Relaxed crystal structures

CsSc2S3 (P-3m1), relaxed in r2SCAN:
{"group": "P-3m1", "cell": {"a": 3.797, "c": 11.007}, "sites": [["Cs", "1a", 0, 0, 0], ["S", "2d", "1/3", "2/3", 0.2369], ["Sc", "2d", "2/3", "1/3", 0.3612], ["S", "1b", 0, 0, 0.5]]}

CsSc2S3 (P-3m1), relaxed in PBEsol:
{"group": "P-3m1", "cell": {"a": 3.743, "c": 10.842}, "sites": [["Cs", "1a", 0, 0, 0], ["S", "2d", "1/3", "2/3", 0.2348], ["Sc", "2d", "2/3", "1/3", 0.3615], ["S", "1b", 0, 0, 0.5]]}

Cs2Sc6S9 (P-31m), relaxed in r2SCAN:
{"group": "P-31m", "cell": {"a": 6.478, "c": 11.251}, "sites": [["Cs", "2c", "1/3", "2/3", 0], ["S", "6k", 0.3326, 0, 0.2396], ["Sc", "6k", 0.667, 0, 0.3587], ["S", "1b", 0, 0, 0.5], ["S", "2d", "1/3", "2/3", 0.5]]}

Rb2Sc6S9 (P-31m), relaxed in r2SCAN:
{"group": "P-31m", "cell": {"a": 6.461, "c": 10.866}, "sites": [["Rb", "2c", "1/3", "2/3", 0], ["S", "6k", 0.3328, 0, 0.2297], ["Sc", "6k", 0.667, 0, 0.3536], ["S", "1b", 0, 0, 0.5], ["S", "2d", "1/3", "2/3", 0.5]]}

K2Sc6S9 (P-31m), relaxed in r2SCAN:
{"group": "P-31m", "cell": {"a": 6.45, "c": 10.519}, "sites": [["K", "2c", "1/3", "2/3", 0], ["S", "6k", 0.3332, 0, 0.2204], ["Sc", "6k", 0.6671, 0, 0.3487], ["S", "1b", 0, 0, 0.5], ["S", "2d", "1/3", "2/3", 0.5]]}

K2Sc6Se9 (P-31m), relaxed in r2SCAN:
{"group": "P-31m", "cell": {"a": 6.737, "c": 10.97}, "sites": [["K", "2c", "1/3", "2/3", 0], ["Se", "6k", 0.332, 0, 0.2169], ["Sc", "6k", 0.6664, 0, 0.3481], ["Se", "1b", 0, 0, 0.5], ["Se", "2d", "1/3", "2/3", 0.5]]}

K2Sc6Se3S6 (P-31m), relaxed in r2SCAN:
{"group": "P-31m", "cell": {"a": 6.569, "c": 10.649}, "sites": [["K", "2c", "1/3", "2/3", 0], ["S", "6k", 0.334, 0, 0.2166], ["Sc", "6k", 0.6677, 0, 0.3394], ["Se", "1b", 0, 0, 0.5], ["Se", "2d", "1/3", "2/3", 0.5]]}

Na2Sc6S9 (P-31m), relaxed in r2SCAN:
{"group": "P-31m", "cell": {"a": 6.42, "c": 9.729}, "sites": [["Na", "2c", "1/3", "2/3", 0], ["S", "6k", 0.3344, 0, 0.1963], ["Sc", "6k", 0.6675, 0, 0.336], ["S", "1b", 0, 0, 0.5], ["S", "2d", "1/3", "2/3", 0.5]]}

K4Sc14Se21 (C2/m), relaxed in r2SCAN:
{"group": "C2/m", "cell": {"a": 6.705, "b": 27.24, "c": 11.029, "beta": 89.78}, "sites": [["K", "4g", 0, 0.2862, 0], ["K", "4g", 0, 0.4288, 0], ["Se", "4i", 0.3331, 0, 0.2184], ["Se", "8j", 0.3332, 0.143, 0.2179], ["Se", "8j", 0.3351, 0.2859, 0.2173], ["Se", "8j", 0.3353, 0.4285, 0.2181], ["Sc", "4i", 0.6691, 0, 0.3457], ["Sc", "8j", 0.6679, 0.1426, 0.3473], ["Sc", "8j", 0.6673, 0.2855, 0.3487], ["Sc", "8j", 0.665, 0.4284, 0.3469], ["Se", "2c", 0, 0, 0.5], ["Se", "4h", 0, 0.1429, 0.5], ["Se", "4h", 0, 0.286, 0.5], ["Se", "4h", 0, 0.4288, 0.5]]}

K4Sc14Se21 (C2/m), relaxed in LDA:
{"group": "C2/m", "cell": {"a": 6.532, "b": 26.535, "c": 10.732, "beta": 89.78}, "sites": [["K", "4g", 0, 0.2861, 0], ["K", "4g", 0, 0.4287, 0], ["Se", "4i", 0.3319, 0, 0.2143], ["Se", "8j", 0.3321, 0.143, 0.2139], ["Se", "8j", 0.3357, 0.2862, 0.2133], ["Se", "8j", 0.3364, 0.4285, 0.2136], ["Sc", "4i", 0.6688, 0, 0.3454], ["Sc", "8j", 0.6676, 0.1425, 0.3473], ["Sc", "8j", 0.6673, 0.2854, 0.3489], ["Sc", "8j", 0.6651, 0.4284, 0.3474], ["Se", "2c", 0, 0, 0.5], ["Se", "4h", 0, 0.143, 0.5], ["Se", "4h", 0, 0.2861, 0.5], ["Se", "4h", 0, 0.4289, 0.5]]}

Rb4Sc14Se14S7 (C2/m), relaxed in r2SCAN:
{"group": "C2/m", "cell": {"a": 6.583, "b": 26.767, "c": 11.277, "beta": 89.75}, "sites": [["Rb", "4g", 0, 0.2865, 0], ["Rb", "4g", 0, 0.4291, 0], ["Se", "4i", 0.3325, 0, 0.2317], ["Se", "8j", 0.3328, 0.143, 0.2309], ["Se", "8j", 0.3359, 0.2861, 0.23], ["Se", "8j", 0.3361, 0.4285, 0.2306], ["Sc", "4i", 0.6688, 0, 0.3592], ["Sc", "8j", 0.6678, 0.1426, 0.3606], ["Sc", "8j", 0.6678, 0.2854, 0.362], ["Sc", "8j", 0.6654, 0.4283, 0.3608], ["S", "2c", 0, 0, 0.5], ["S", "4h", 0, 0.143, 0.5], ["S", "4h", 0, 0.2859, 0.5], ["S", "4h", 0, 0.4287, 0.5]]}

Rb4Sc14Se14S7 (R3), relaxed in r2SCAN:
{"group": "R3", "cell": {"a": 10.069, "c": 34.209}, "sites": [["Rb", "3a", 0, 0, 0.1667], ["Rb", "9b", 0.4036, 0.455, 0.1688], ["S", "3a", 0, 0, 0.0015], ["S", "9b", 0.2851, 0.8565, 0.0014], ["S", "9b", 0.7135, 0.1431, 0.0009], ["Sc", "3a", 0, 0, 0.7139], ["Sc", "9b", 0.2859, 0.8578, 0.7138], ["Sc", "9b", 0.7158, 0.1445, 0.7137], ["Sc", "3a", 0, 0, 0.2896], ["Sc", "9b", 0.2864, 0.858, 0.2882], ["Sc", "9b", 0.7132, 0.1418, 0.2888], ["Se", "3a", 0, 0, 0.4251], ["Se", "9b", 0.2886, 0.8583, 0.423], ["Se", "9b", 0.7147, 0.1422, 0.4235], ["Se", "3a", 0, 0, 0.577], ["Se", "9b", 0.2897, 0.8581, 0.5796], ["Se", "9b", 0.7142, 0.1439, 0.579]]}

Rb4Sc14Se14S7 (C2/m), relaxed in r2SCAN:
{"group": "C2/m", "cell": {"a": 6.627, "b": 11.476, "c": 25.568, "beta": 95}, "sites": [["Sc", "4g", 0, 0.3335, 0], ["S", "4i", 0.3622, 0, 0.0581], ["S", "8j", 0.3483, 0.3288, 0.058], ["Sc", "4i", 0.709, 0, 0.1172], ["Sc", "8j", 0.7045, 0.3341, 0.1172], ["Se", "4i", 0.0614, 0, 0.176], ["Se", "8j", 0.0579, 0.3343, 0.1753], ["Rb", "8j", 0.4248, 0.3329, 0.276], ["Se", "4i", 0.7933, 0, 0.378], ["Se", "8j", 0.7919, 0.3329, 0.3781], ["Sc", "4i", 0.1519, 0, 0.4357], ["Sc", "8j", 0.1417, 0.3368, 0.4357], ["S", "2d", 0, 0.5, 0.5], ["Se", "4h", 0, 0.1667, 0.5]]}
